Relaxed crystal structures

TmCu4Cd (F-43m), relaxed in r2SCAN:
{"group": "F-43m", "cell": {"a": 7.093}, "sites": [["Tm", "4a", 0, 0, 0], ["Cu", "16e", 0.6244, 0.6244, 0.6244], ["Cd", "4c", 0.25, 0.25, 0.25]]}

CaCu4Sn (F-43m), relaxed in PBEsol:
{"group": "F-43m", "cell": {"a": 7.138}, "sites": [["Ca", "4a", 0, 0, 0], ["Cu", "16e", 0.625, 0.625, 0.625], ["Sn", "4c", 0.25, 0.25, 0.25]]}

ZrCu4Cd (F-43m), relaxed in r2SCAN:
{"group": "F-43m", "cell": {"a": 7}, "sites": [["Zr", "4a", 0, 0, 0], ["Cu", "16e", 0.6248, 0.6248, 0.6248], ["Cd", "4c", 0.25, 0.25, 0.25]]}

LiCu4Sb (F-43m), relaxed in PBEsol:
{"group": "F-43m", "cell": {"a": 6.905}, "sites": [["Li", "4a", 0, 0, 0], ["Cu", "16e", 0.6257, 0.6257, 0.6257], ["Sb", "4c", 0.25, 0.25, 0.25]]}

NaCu4Sb (F-43m), relaxed in PBEsol:
{"group": "F-43m", "cell": {"a": 7.046}, "sites": [["Na", "4a", 0, 0, 0], ["Cu", "16e", 0.6255, 0.6255, 0.6255], ["Sb", "4c", 0.25, 0.25, 0.25]]}

LiMgCu4 (F-43m), relaxed in PBEsol:
{"group": "F-43m", "cell": {"a": 6.872}, "sites": [["Li", "4a", 0, 0, 0], ["Cu", "16e", 0.6251, 0.6251, 0.6251], ["Mg", "4c", 0.25, 0.25, 0.25]]}

LiCu4Ge (F-43m), relaxed in PBEsol:
{"group": "F-43m", "cell": {"a": 6.768}, "sites": [["Li", "4a", 0, 0, 0], ["Cu", "16e", 0.6251, 0.6251, 0.6251], ["Ge", "4c", 0.25, 0.25, 0.25]]}

LiCu4In (F-43m), relaxed in r2SCAN:
{"group": "F-43m", "cell": {"a": 6.93}, "sites": [["Li", "4a", 0, 0, 0], ["Cu", "16e", 0.6253, 0.6253, 0.6253], ["In", "4c", 0.25, 0.25, 0.25]]}

LiCu4Sb (F-43m), relaxed in r2SCAN:
{"group": "F-43m", "cell": {"a": 6.941}, "sites": [["Li", "4a", 0, 0, 0], ["Cu", "16e", 0.6259, 0.6259, 0.6259], ["Sb", "4c", 0.25, 0.25, 0.25]]}
